Relaxed structures from a DFT study of one added water molecule (whole or as two hydroxyls) in amorphous In-Ga-Zn oxide (In:Ga:Zn = 4:1:1)

They can include metastable forms and reference structures, such as a clean host or a free molecule. Learned potentials proposed many of the starting structures, and made any amorphous part.

A periodic cell (Ga12H2In48O103Zn12), relaxed in r2SCAN:
177
Lattice="13.1748 0 0 0 13.1748 0 0 0 13.1748" pbc="T T T"
In 1.238 3.906 0.147
O 12.978 5.785 0.13
O 1.88 10.608 0.065
In 8.876 4.809 0.164
Ga 11.325 10.148 0.445
Ga 1.321 6.779 0.549
O 12.599 8.733 0.548
O 1.982 1.914 0.622
O 10.481 3.384 0.587
In 4.598 4.738 0.603
In 5.551 12.461 0.637
O 9.565 9.902 0.68
O 2.531 5.365 0.983
Zn 0.682 11.915 1.045
Zn 10.123 1.517 1.136
O 10.21 6.426 1.138
Ga 6.72 2.277 1.212
O 3.917 8.485 1.267
Ga 3.045 10.093 1.487
O 7.504 8.12 1.576
In 11.7 4.816 1.67
O 7.478 11.992 1.711
O 12.218 10.95 1.845
O 5.507 3.463 1.993
O 0.155 3.555 1.965
O 4.439 11.194 1.959
O 1.38 7.659 2.117
O 8.368 2.004 2.186
O 8.196 4.973 2.22
O 5.729 0.819 2.303
O 4.857 6.12 2.259
Ga 0.217 9.133 2.328
In 5.607 8.137 2.52
In 8.465 10.329 2.459
O 11.269 1.056 2.687
In 1.106 1.886 2.65
O 1.63 10.366 2.685
O 0.668 13.038 2.7
In 8.896 6.907 2.804
In 2.93 6.689 3.089
In 7.92 0.243 3.203
O 3.054 2.367 3.286
In 6.32 4.897 3.29
H 11.042 1.735 3.388
Zn 8.974 3.587 3.428
O 12.185 5.688 3.424
In 11.652 12.288 3.389
O 6.506 9.779 3.532
Ga 4.505 1.268 3.597
O 9.569 11.964 3.646
O 9.279 8.812 3.658
O 12.646 8.659 3.907
In 5.286 11.404 3.928
O 6.789 6.932 4.107
In 1.665 11.971 4.222
O 3.727 12.792 4.227
O 10.594 3.044 4.285
O 4.106 8.004 4.319
O 9.734 6.079 4.529
O 2.022 5.593 4.571
O 6.708 12.676 4.71
O 0.704 2.667 4.774
In 2.922 3.72 4.806
O 7.61 4.028 4.787
In 12.367 4.123 4.773
In 11.456 7.172 4.832
O 4.801 4.767 4.885
In 7.631 8.713 5.035
O 12.746 11.49 5.016
O 5.143 1.98 5.175
O 8.656 1.021 5.443
O 2.162 10.381 5.53
Zn 9.061 12.201 5.577
In 5.255 6.635 5.715
In 0.261 9.476 5.666
O 1.746 0.279 5.801
Zn 6.052 3.645 5.901
Zn 8.544 5.622 5.959
O 8.118 10.526 5.975
O 12.546 5.755 6.138
In 3.722 9.168 6.138
O 4.831 11.05 6.107
In 6.662 0.923 6.309
Ga 0.568 1.589 6.313
In 9.855 2.53 6.251
O 11.475 8.718 6.355
In 3.542 12.716 6.546
O 12.129 0.688 6.595
O 8.717 7.712 6.583
O 5.916 8.596 6.55
O 2.289 3.989 6.748
In 1.56 6.041 6.681
O 11.855 3.157 6.822
O 6.715 5.757 7.03
O 3.639 7.01 7.032
O 0.925 7.964 7.008
O 10.22 11.671 7.137
In 9.664 9.553 7.195
In 12.268 11.932 7.182
O 9.331 4.316 7.306
In 6.518 10.789 7.414
O 6.471 2.789 7.593
H 2.821 3.85 7.589
O 4.956 0.565 7.668
O 0.244 10.359 7.829
O 7.397 12.76 7.852
In 11.797 4.897 7.969
In 7.242 7.708 8.081
O 9.753 1.323 8.192
O 0.881 1.742 8.221
O 2.489 12.123 8.238
In 12.401 8.294 8.319
O 3.328 9.357 8.286
Zn 4.701 2.351 8.501
In 7.546 4.378 8.537
In 11.836 1.633 8.579
O 7.904 9.685 8.598
Zn 9.194 12.471 8.603
O 0.755 5.368 8.664
Ga 1.916 10.421 8.692
Ga 3.979 7.703 8.767
O 11.224 6.594 8.913
O 10.779 9.44 8.947
O 3.286 3.49 9.028
Ga 6.095 0.006 9.298
O 5.604 11.402 9.306
O 8.057 6.305 9.436
O 12.409 12.903 9.448
In 1.325 13.135 9.548
In 1.216 3.385 9.566
O 12.178 3.468 9.607
O 5.675 7.877 9.551
Ga 9.044 1.753 9.837
O 3.212 6.566 9.908
O 5.929 4.524 10.095
O 0.274 8.322 10.145
O 5.173 1.408 10.211
O 8.352 3.362 10.243
O 7.653 0.669 10.376
In 1.218 6.523 10.426
In 9.833 6.516 10.419
O 1.64 10.993 10.475
O 9.559 11.931 10.493
In 9.797 9.863 10.636
In 3.88 4.692 10.662
O 10.624 1.513 10.785
In 6.136 10.041 10.77
O 1.953 1.396 10.879
In 6.457 6.406 10.936
O 7.906 9.062 11.236
In 6.516 2.672 11.326
O 1.76 4.62 11.286
In 11.378 12.735 11.448
In 11.265 3.325 11.586
O 4.288 9.585 11.583
O 10.381 8.062 11.742
Zn 3.823 1.376 11.77
O 10.493 5.175 11.794
In 0.587 9.594 11.788
Zn 3.235 11.203 11.765
O 11.735 10.605 11.865
O 13.072 2.709 12.221
O 4.377 3.26 12.2
O 4.778 6.207 12.229
O 8.031 6.376 12.231
O 1.827 7.713 12.241
O 6.63 11.461 12.247
In 8.185 12.765 12.22
Ga 0.949 1.22 12.461
Zn 3.847 7.954 12.473
O 3.878 12.815 12.539
O 13.17 12.886 12.625
O 6.676 1.049 12.961
O 7.194 3.628 13.05
Zn 11.529 7.097 12.989
In 8.558 8.233 13.007
O 10.007 0.018 13.095

A periodic cell (Ga12H2In48O103Zn12), relaxed in HSE06:
177
Lattice="13.1748 0 0 0 13.1748 0 0 0 13.1748" pbc="T T T"
In 1.243 3.894 0.138
O 12.975 5.791 0.14
O 1.88 10.617 0.057
In 8.893 4.83 0.165
Ga 1.336 6.764 0.538
Ga 11.331 10.158 0.473
O 1.985 1.91 0.612
O 10.505 3.399 0.603
In 4.578 4.763 0.589
O 12.605 8.747 0.584
In 5.562 12.478 0.635
O 9.576 9.883 0.705
O 2.528 5.345 0.947
Zn 10.127 1.527 1.141
Zn 0.67 11.919 1.056
Ga 6.732 2.285 1.196
O 10.238 6.402 1.16
O 3.937 8.521 1.263
Ga 3.054 10.117 1.476
O 7.499 8.117 1.565
In 11.728 4.805 1.682
O 7.438 11.979 1.773
O 0.173 3.532 1.946
O 5.535 3.511 1.94
O 12.21 10.974 1.861
O 4.431 11.23 1.951
O 1.401 7.638 2.108
O 8.363 1.993 2.194
O 8.2 4.997 2.213
O 5.716 0.851 2.287
O 4.827 6.14 2.253
Ga 0.241 9.107 2.345
In 5.611 8.139 2.514
In 8.455 10.336 2.463
In 1.131 1.885 2.645
O 11.258 1.048 2.708
O 1.63 10.362 2.67
O 0.69 13.047 2.719
In 8.906 6.923 2.793
In 2.937 6.714 3.115
In 7.915 0.247 3.212
O 3.055 2.368 3.312
In 6.316 4.928 3.262
H 11.024 1.716 3.406
Zn 8.957 3.589 3.423
In 11.64 12.288 3.397
O 12.177 5.615 3.464
O 6.48 9.772 3.534
Ga 4.501 1.254 3.602
O 9.238 8.826 3.645
O 9.565 11.981 3.658
O 12.674 8.618 3.921
In 5.298 11.413 3.907
O 6.77 6.942 4.099
In 1.67 11.949 4.221
O 3.732 12.776 4.226
O 10.56 3.028 4.316
O 4.102 8.012 4.325
O 9.733 6.128 4.525
O 2.038 5.612 4.577
O 6.694 12.69 4.701
O 0.702 2.657 4.803
In 2.926 3.746 4.797
O 7.587 4.062 4.753
In 12.331 4.067 4.82
O 4.799 4.781 4.858
In 11.491 7.129 4.851
In 7.614 8.715 5.03
O 12.736 11.476 5.007
O 5.149 1.972 5.166
O 8.63 1.027 5.47
O 2.144 10.344 5.513
Zn 9.04 12.198 5.589
In 5.246 6.638 5.709
In 0.247 9.457 5.681
O 1.77 0.238 5.798
Zn 6.047 3.642 5.861
Zn 8.528 5.635 5.941
O 8.11 10.517 5.972
In 3.73 9.174 6.132
O 4.829 11.048 6.107
O 12.566 5.715 6.15
In 6.642 0.92 6.308
Ga 0.613 1.548 6.312
In 9.798 2.546 6.275
O 11.464 8.698 6.358
O 5.898 8.593 6.542
O 12.171 0.676 6.612
O 8.685 7.718 6.575
In 3.554 12.696 6.554
O 2.337 4.022 6.743
In 1.573 6.048 6.681
O 11.786 3.159 6.859
O 6.684 5.78 7.034
O 3.631 7.021 7.022
O 0.886 7.945 7.024
O 10.219 11.647 7.148
In 12.253 11.918 7.144
In 9.642 9.535 7.197
O 9.241 4.306 7.279
In 6.514 10.784 7.409
O 6.439 2.801 7.565
H 2.845 3.866 7.587
O 4.949 0.556 7.669
O 0.222 10.366 7.83
O 7.391 12.751 7.827
In 11.872 4.886 8.001
In 7.226 7.705 8.076
O 9.774 1.316 8.205
O 0.902 1.751 8.209
O 2.474 12.122 8.236
In 12.383 8.281 8.329
O 3.302 9.349 8.272
Zn 4.706 2.352 8.502
In 7.503 4.391 8.518
In 11.848 1.635 8.56
O 7.873 9.672 8.569
Zn 9.188 12.47 8.612
O 0.778 5.358 8.668
Ga 1.903 10.422 8.684
Ga 3.983 7.707 8.755
O 11.246 6.557 8.927
O 3.286 3.489 9.039
O 10.728 9.359 8.954
Ga 6.114 0.007 9.285
O 5.627 11.407 9.315
O 8.059 6.312 9.44
O 5.672 7.858 9.545
O 12.417 12.945 9.483
In 1.318 13.141 9.531
In 1.235 3.379 9.572
O 12.215 3.44 9.617
Ga 9.043 1.756 9.834
O 3.208 6.571 9.893
O 5.914 4.551 10.09
O 5.217 1.42 10.204
O 8.277 3.331 10.19
O 0.248 8.303 10.165
O 7.69 0.608 10.335
In 1.23 6.53 10.419
In 9.838 6.521 10.409
O 1.638 10.977 10.467
O 9.605 11.917 10.497
In 3.876 4.707 10.654
In 9.864 9.868 10.676
O 10.594 1.536 10.818
In 6.168 10.078 10.79
O 1.959 1.372 10.875
In 6.461 6.407 10.931
O 7.946 9.121 11.232
In 6.506 2.71 11.325
O 1.76 4.629 11.278
In 11.377 12.757 11.461
In 11.282 3.323 11.597
O 4.33 9.6 11.585
Zn 3.845 1.374 11.749
O 10.424 5.125 11.751
O 10.376 8.04 11.757
In 0.598 9.594 11.786
Zn 3.242 11.202 11.755
O 11.748 10.601 11.89
O 13.088 2.712 12.212
O 4.395 3.278 12.184
O 4.781 6.215 12.222
O 1.829 7.719 12.241
In 8.191 12.791 12.19
O 8.005 6.4 12.253
O 6.668 11.467 12.281
Ga 0.955 1.218 12.454
Zn 3.86 7.975 12.474
O 3.913 12.813 12.517
O 13.154 12.905 12.642
O 6.682 1.052 12.949
O 7.271 3.595 13.03
Zn 11.532 7.131 13.04
In 8.533 8.26 12.994
O 9.993 0.023 13.092

A periodic cell (Ga12In48O102Zn12), relaxed in r2SCAN:
174
Lattice="13.1748 0 0 0 13.1748 0 0 0 13.1748" pbc="T T T"
O 12.961 5.775 0.003
In 8.801 4.703 0.151
O 1.881 10.559 0.192
O 10.32 3.217 0.444
Ga 1.304 6.651 0.55
Ga 11.34 10.168 0.528
In 4.795 4.708 0.606
O 12.58 8.717 0.59
In 5.557 12.39 0.726
O 9.591 9.844 0.787
O 1.751 1.943 0.902
O 2.573 5.309 0.939
Zn 0.712 11.895 1.113
Zn 10.3 1.4 1.224
In 11.81 4.463 1.224
Ga 6.653 2.194 1.305
O 10.371 6.157 1.26
O 3.886 8.37 1.386
Ga 3.034 10.003 1.608
O 7.565 8.056 1.651
O 7.492 11.931 1.794
O 12.271 10.888 1.937
O 4.463 11.075 2.044
O 5.452 3.373 2.103
O 1.283 7.516 2.132
O 8.344 1.943 2.207
O 8.131 4.887 2.208
O 4.93 6.078 2.27
O 5.665 0.746 2.35
Ga 0.196 9.052 2.382
O 11.729 1.08 2.465
In 5.662 8.097 2.595
In 8.559 10.305 2.577
O 12.995 3.915 2.742
O 0.855 12.958 2.74
In 0.73 1.911 2.782
In 8.932 6.776 2.773
O 1.659 10.176 2.85
In 2.983 6.711 3.028
In 7.95 0.204 3.261
O 2.908 2.296 3.449
Zn 8.936 3.49 3.412
In 6.285 4.827 3.37
In 11.765 12.405 3.371
Ga 4.421 1.272 3.641
O 6.6 9.737 3.581
O 9.383 8.669 3.739
O 9.664 11.975 3.658
O 12.605 8.521 3.953
In 5.335 11.362 3.984
O 6.846 6.856 4.169
O 4.169 7.976 4.338
In 1.754 11.936 4.269
O 3.788 12.746 4.332
O 10.461 3.072 4.406
O 9.909 5.931 4.423
O 2.032 5.639 4.493
O 7.608 4.02 4.837
In 12.249 4.026 4.755
O 6.8 12.561 4.768
O 0.605 2.54 4.861
In 2.766 3.716 4.905
O 4.751 4.704 4.972
In 11.116 7.458 5.019
O 12.771 11.486 5.039
In 7.668 8.641 5.089
O 5.263 1.9 5.167
O 8.683 0.953 5.497
In 0.291 9.497 5.622
O 2.21 10.389 5.634
Zn 9.136 12.149 5.598
In 5.254 6.575 5.765
O 1.754 0.141 5.929
Zn 6.027 3.568 5.938
Zn 8.591 5.517 5.89
O 12.378 5.798 5.895
O 8.181 10.464 6.008
In 3.738 9.123 6.189
O 4.874 10.985 6.177
In 6.702 0.841 6.336
In 9.866 2.468 6.313
Ga 0.59 1.478 6.358
O 11.485 8.914 6.443
In 1.451 6.09 6.531
O 8.857 7.62 6.559
O 5.99 8.531 6.574
O 12.123 0.658 6.68
In 3.557 12.62 6.659
O 1.98 4.067 6.773
O 11.854 3.164 6.86
O 0.879 7.993 6.945
O 3.641 7.059 7.04
O 6.741 5.722 7.085
O 10.247 11.668 7.195
In 12.303 11.893 7.223
O 9.361 4.319 7.342
In 9.657 9.568 7.322
In 6.561 10.732 7.455
O 6.536 2.737 7.629
O 5.007 0.512 7.712
In 11.658 4.961 7.866
O 0.309 10.368 7.92
O 7.427 12.706 7.919
In 7.292 7.613 8.085
O 0.926 1.701 8.246
O 9.784 1.32 8.256
In 12.454 8.341 8.365
O 3.329 9.358 8.361
Zn 4.754 2.313 8.484
O 0.587 5.633 8.55
O 2.573 12.175 8.454
In 11.894 1.652 8.627
In 7.577 4.339 8.577
O 7.91 9.577 8.613
Zn 9.239 12.489 8.638
In 1.387 3.679 8.839
O 11.119 6.676 8.81
Ga 3.984 7.693 8.802
Ga 1.958 10.465 8.814
O 10.819 9.466 9.039
O 3.391 3.352 9.144
Ga 6.109 13.138 9.336
O 5.643 11.352 9.354
O 12.264 3.538 9.528
O 8.078 6.258 9.509
O 12.446 12.908 9.521
O 5.694 7.829 9.578
In 1.343 0.045 9.694
Ga 9.115 1.737 9.913
O 3.184 6.534 9.895
O 5.947 4.43 10.197
O 0.189 8.286 10.248
O 5.17 1.354 10.288
O 8.393 3.341 10.307
O 7.679 0.687 10.438
In 1.181 6.517 10.444
In 9.888 6.532 10.441
O 9.556 11.927 10.524
In 3.871 4.667 10.645
O 1.649 10.939 10.613
In 9.87 9.866 10.745
O 10.733 1.53 10.805
In 6.12 10.003 10.834
O 1.686 4.574 11.028
In 6.471 6.353 10.969
O 1.834 1.318 11.219
In 6.596 2.561 11.331
O 7.935 9.092 11.26
In 11.419 3.389 11.45
In 11.372 12.709 11.473
O 4.31 9.549 11.715
Zn 3.775 1.286 11.764
O 10.443 5.123 11.792
O 10.352 8.025 11.841
In 0.594 9.534 11.885
O 11.716 10.581 11.93
Zn 3.223 11.165 11.885
O 4.779 6.171 12.231
O 7.992 6.363 12.342
O 1.838 7.67 12.288
O 6.632 11.425 12.315
In 8.184 12.726 12.284
O 3.924 3.287 12.36
Zn 3.833 7.897 12.546
O 3.909 12.771 12.635
Ga 0.718 1.264 12.72
O 12.968 2.926 12.721
O 13.051 12.875 12.772
O 6.694 1.038 13.007
In 1.815 3.744 12.959
In 8.501 8.261 13.033
O 6.912 3.691 13.079
Zn 11.505 7.109 13.127
O 10.005 13.119 13.124

A periodic cell (Ga12H2In48O103Zn12), relaxed in r2SCAN:
177
Lattice="13.1748 0 0 0 13.1748 0 0 0 13.1748" pbc="T T T"
O 1.896 10.672 0.131
In 8.901 4.811 0.224
O 10.25 3.099 0.46
Ga 1.352 6.899 0.522
Ga 11.355 10.091 0.487
O 2.01 2.063 0.604
In 4.56 4.744 0.614
O 12.618 8.694 0.623
O 9.598 9.89 0.745
In 5.585 12.445 0.675
Zn 9.669 1.209 0.91
O 2.496 5.398 0.935
O 9.942 6.667 1.045
Zn 0.659 11.969 1.039
Ga 6.674 2.284 1.213
O 3.832 8.46 1.388
O 7.496 8.228 1.644
Ga 3.019 10.124 1.557
O 7.414 11.944 1.815
O 12.261 10.93 1.884
O 5.465 3.467 2.016
O 0.191 3.641 1.975
O 4.452 11.17 2.022
In 11.499 2.851 2.108
O 8.308 1.994 2.225
O 8.135 4.963 2.247
O 1.233 7.549 2.211
O 5.716 0.834 2.322
O 11.127 0.86 2.258
O 4.858 6.142 2.283
Ga 0.165 9.155 2.387
H 13.023 4.984 2.542
In 8.463 10.276 2.482
In 1.356 1.967 2.631
In 5.61 8.183 2.57
O 0.746 13.138 2.663
In 8.848 6.877 2.827
O 1.622 10.319 2.786
O 12.541 5.681 3.114
In 2.963 6.78 3.075
In 7.924 0.22 3.235
H 13.172 6.425 3.205
In 6.25 4.895 3.33
In 11.628 12.356 3.323
O 3.147 2.513 3.465
Zn 8.878 3.571 3.46
O 6.529 9.796 3.618
Ga 4.571 1.353 3.661
O 9.566 11.93 3.661
O 9.338 8.749 3.776
O 10.711 3.273 4.038
O 12.601 8.592 3.975
In 5.308 11.446 3.965
O 6.8 6.93 4.149
In 1.654 12.05 4.226
O 3.756 12.87 4.267
O 4.119 8.044 4.368
O 9.847 6.022 4.478
O 0.562 2.713 4.624
O 1.962 5.721 4.551
O 7.591 4.08 4.815
O 6.773 12.664 4.782
In 12.374 4.344 4.878
In 2.791 3.843 4.995
O 4.738 4.782 4.984
In 11.024 7.588 5.037
O 12.736 11.588 4.979
In 7.616 8.727 5.104
O 5.32 2.01 5.188
O 8.743 1.076 5.398
O 2.159 10.484 5.569
Zn 9.071 12.18 5.572
In 0.253 9.571 5.665
O 1.724 0.399 5.788
In 5.227 6.662 5.767
Zn 8.565 5.592 5.913
Zn 6.048 3.696 5.978
O 12.323 6.023 6.083
O 8.117 10.527 6.051
O 4.815 11.065 6.125
In 3.683 9.204 6.183
In 6.748 0.954 6.34
Ga 0.512 1.72 6.258
In 9.994 2.471 6.257
O 11.45 9.015 6.457
In 3.522 12.768 6.544
O 12.069 0.805 6.608
O 8.82 7.729 6.58
O 5.933 8.588 6.583
O 11.894 3.298 6.724
O 1.735 4.053 6.737
In 1.45 6.173 6.683
O 6.75 5.759 7.023
O 0.892 8.096 7.012
O 3.591 7.055 7.06
O 10.219 11.753 7.14
In 12.265 12.02 7.177
O 9.392 4.317 7.271
In 9.61 9.656 7.361
In 6.48 10.802 7.442
O 6.563 2.79 7.623
O 4.978 0.591 7.655
O 7.406 12.761 7.849
In 11.612 5.019 7.946
O 0.261 10.467 7.851
In 7.253 7.673 8.085
O 9.787 1.379 8.196
O 0.856 1.778 8.201
O 3.323 9.387 8.327
O 2.518 12.188 8.259
In 12.41 8.377 8.396
Zn 4.743 2.378 8.48
In 7.596 4.388 8.563
Zn 9.201 12.526 8.608
In 11.876 1.673 8.669
O 0.567 5.639 8.653
O 7.814 9.646 8.651
Ga 1.928 10.489 8.722
Ga 3.906 7.704 8.833
In 1.367 3.69 8.937
O 11.073 6.731 8.895
O 3.418 3.56 8.972
O 10.816 9.567 9.027
Ga 6.066 0.029 9.277
O 5.621 11.415 9.339
O 8.069 6.3 9.442
O 12.444 12.925 9.446
O 12.097 3.571 9.531
In 1.362 0.033 9.574
O 5.647 7.845 9.56
Ga 9.07 1.789 9.841
O 3.115 6.559 9.95
O 5.948 4.514 10.111
O 5.184 1.419 10.225
O 0.293 8.35 10.195
O 7.663 0.698 10.307
O 8.41 3.398 10.282
O 9.569 11.898 10.431
In 9.808 6.534 10.518
O 1.69 11.035 10.513
In 1.111 6.499 10.611
In 3.854 4.675 10.661
In 6.195 9.979 10.749
O 10.655 1.498 10.775
In 9.892 9.842 10.778
O 1.998 1.327 10.986
In 6.443 6.389 10.951
O 1.723 4.5 11.1
In 6.517 2.703 11.347
O 7.982 9.06 11.324
In 11.399 12.709 11.429
In 11.269 3.349 11.532
O 4.352 9.608 11.629
Zn 3.835 1.378 11.795
O 10.479 8.042 11.801
In 0.636 9.633 11.815
Zn 3.289 11.227 11.81
O 10.525 5.185 11.895
O 11.775 10.603 11.918
In 8.118 12.666 12.017
O 4.404 3.269 12.216
O 8.039 6.341 12.199
O 4.775 6.223 12.259
O 1.935 7.882 12.284
O 6.578 11.411 12.256
Ga 0.947 1.263 12.498
O 12.909 2.659 12.474
Zn 3.91 7.99 12.511
O 3.917 12.832 12.619
O 13.161 12.92 12.635
O 0.027 5.944 12.819
O 6.749 1.029 12.973
O 9.903 12.926 12.963
O 7.18 3.643 13.086
Zn 11.523 6.861 13.12
In 8.656 8.145 13.093
In 1.15 4.034 13.157

A periodic cell (Ga12H2In48O103Zn12), relaxed in HSE06:
177
Lattice="13.1748 0 0 0 13.1748 0 0 0 13.1748" pbc="T T T"
O 1.891 10.671 0.126
In 8.911 4.826 0.222
O 10.28 3.118 0.491
Ga 1.348 6.883 0.518
Ga 11.36 10.095 0.503
O 2.006 2.066 0.585
In 4.538 4.762 0.611
O 12.604 8.689 0.654
In 5.593 12.46 0.672
O 9.605 9.88 0.762
Zn 9.703 1.225 0.911
O 2.489 5.381 0.906
O 9.934 6.672 1.035
Zn 0.647 11.973 1.04
Ga 6.684 2.289 1.205
O 3.85 8.486 1.395
Ga 3.025 10.142 1.549
O 7.494 8.235 1.633
O 12.26 10.936 1.896
O 7.386 11.932 1.859
O 5.487 3.507 1.981
O 0.205 3.593 1.982
O 4.448 11.197 2.015
In 11.508 2.845 2.132
O 8.307 1.981 2.228
O 8.135 4.991 2.239
O 1.254 7.546 2.199
O 5.705 0.86 2.308
O 11.16 0.855 2.272
O 4.84 6.161 2.28
Ga 0.176 9.137 2.396
In 8.455 10.274 2.479
In 1.384 1.949 2.612
H 13.065 4.919 2.587
In 5.621 8.184 2.565
O 0.795 13.134 2.67
In 8.852 6.897 2.816
O 1.625 10.311 2.775
In 2.977 6.833 3.085
In 7.923 0.222 3.233
O 12.598 5.611 3.167
In 6.25 4.923 3.31
H 0.066 6.332 3.286
In 11.614 12.343 3.331
Zn 8.864 3.581 3.44
O 3.142 2.504 3.483
O 6.518 9.789 3.616
Ga 4.566 1.336 3.666
O 9.56 11.953 3.673
O 9.314 8.762 3.764
In 5.329 11.45 3.943
O 10.697 3.291 4.017
O 12.619 8.582 3.991
O 6.792 6.939 4.142
In 1.666 12.017 4.22
O 3.775 12.85 4.268
O 4.134 8.061 4.37
O 1.989 5.763 4.543
O 9.842 6.06 4.471
O 0.578 2.705 4.678
O 7.586 4.11 4.796
O 6.774 12.674 4.769
In 12.338 4.28 4.923
In 2.789 3.883 4.964
O 4.741 4.796 4.962
In 11.057 7.568 5.036
O 12.733 11.578 4.973
In 7.61 8.727 5.098
O 5.321 2 5.181
O 8.711 1.104 5.426
O 2.151 10.443 5.555
Zn 9.046 12.188 5.587
In 0.243 9.566 5.684
O 1.763 0.342 5.776
In 5.219 6.667 5.76
Zn 6.048 3.693 5.94
Zn 8.542 5.632 5.909
O 8.113 10.517 6.046
O 12.323 5.978 6.087
O 4.826 11.064 6.125
Ga 0.556 1.636 6.242
In 3.703 9.213 6.177
In 6.722 0.945 6.335
In 9.863 2.531 6.319
O 11.431 8.998 6.452
O 12.121 0.771 6.627
O 8.788 7.728 6.578
O 5.927 8.591 6.577
In 3.544 12.744 6.55
O 1.819 4.12 6.739
In 1.451 6.19 6.67
O 11.781 3.284 6.752
O 6.714 5.781 7.031
O 3.586 7.082 7.043
O 0.836 8.078 7.027
O 10.205 11.742 7.155
In 12.238 11.996 7.171
O 9.316 4.35 7.284
In 9.596 9.643 7.351
In 6.487 10.789 7.441
O 6.545 2.804 7.598
O 4.975 0.58 7.663
O 0.247 10.472 7.848
O 7.4 12.745 7.812
In 11.633 5.013 7.968
In 7.237 7.677 8.086
O 9.794 1.386 8.209
O 0.876 1.807 8.168
O 3.299 9.386 8.312
O 2.503 12.193 8.254
In 12.387 8.362 8.409
Zn 4.766 2.376 8.492
In 11.881 1.689 8.623
In 7.541 4.41 8.561
O 7.815 9.635 8.63
Zn 9.182 12.523 8.632
O 0.565 5.622 8.65
Ga 1.918 10.497 8.716
Ga 3.908 7.713 8.819
In 1.404 3.709 8.892
O 11.072 6.708 8.906
O 3.424 3.522 9.024
O 10.79 9.53 9.018
Ga 6.094 0.019 9.269
O 5.655 11.408 9.345
O 8.056 6.31 9.447
In 1.353 0.057 9.543
O 12.077 3.554 9.525
O 12.45 12.976 9.465
O 5.64 7.844 9.555
Ga 9.065 1.787 9.85
O 3.112 6.561 9.923
O 5.925 4.551 10.115
O 5.248 1.425 10.227
O 8.321 3.36 10.245
O 0.264 8.329 10.211
O 7.718 0.601 10.253
O 9.614 11.876 10.447
In 9.794 6.529 10.513
O 1.684 11.017 10.505
In 1.123 6.502 10.596
In 3.844 4.691 10.669
O 10.62 1.51 10.812
In 9.916 9.837 10.784
In 6.206 10.008 10.785
O 2.014 1.284 10.982
In 6.434 6.408 10.952
O 1.725 4.526 11.1
O 7.995 9.094 11.329
In 6.499 2.752 11.358
In 11.399 12.721 11.438
In 11.28 3.345 11.528
O 4.373 9.619 11.643
Zn 3.856 1.372 11.771
O 10.466 8.03 11.791
In 0.64 9.631 11.805
Zn 3.282 11.229 11.804
O 10.474 5.149 11.861
O 11.794 10.598 11.937
In 8.132 12.678 12.013
O 4.421 3.286 12.211
O 8.017 6.359 12.206
O 4.771 6.231 12.259
O 1.923 7.877 12.285
O 6.612 11.42 12.285
O 12.934 2.672 12.432
Ga 0.951 1.265 12.48
Zn 3.902 8.004 12.521
O 3.948 12.829 12.601
O 13.144 12.943 12.647
O 0.009 5.935 12.844
O 6.758 1.034 12.963
O 9.899 12.931 12.967
O 7.235 3.623 13.081
In 1.144 4.032 13.15
Zn 11.527 6.893 13.135
In 8.652 8.154 13.086
